Relaxed crystal structures

InGaO2 (R-3m), relaxed in HSE06:
{"group": "R-3m", "cell": {"a": 2.988, "c": 19.551}, "sites": [["In", "3a", 0, 0, 0], ["Ga", "3b", 0, 0, 0.5], ["O", "6c", 0, 0, 0.1151]]}

InGaAsP (R3m), relaxed in HSE06:
{"group": "R3m", "cell": {"a": 4.086, "c": 20.187}, "sites": [["In", "3a", 0, 0, 0], ["Ga", "3a", 0, 0, 0.495], ["As", "3a", 0, 0, 0.6163], ["P", "3a", 0, 0, 0.1265]]}

InGaP2 (I-42d), relaxed in HSE06:
{"group": "I-42d", "cell": {"a": 5.69, "c": 11.295}, "sites": [["In", "4a", 0, 0, 0], ["Ga", "4b", 0, 0, 0.5], ["P", "8d", 0.2757, 0.25, 0.125]]}
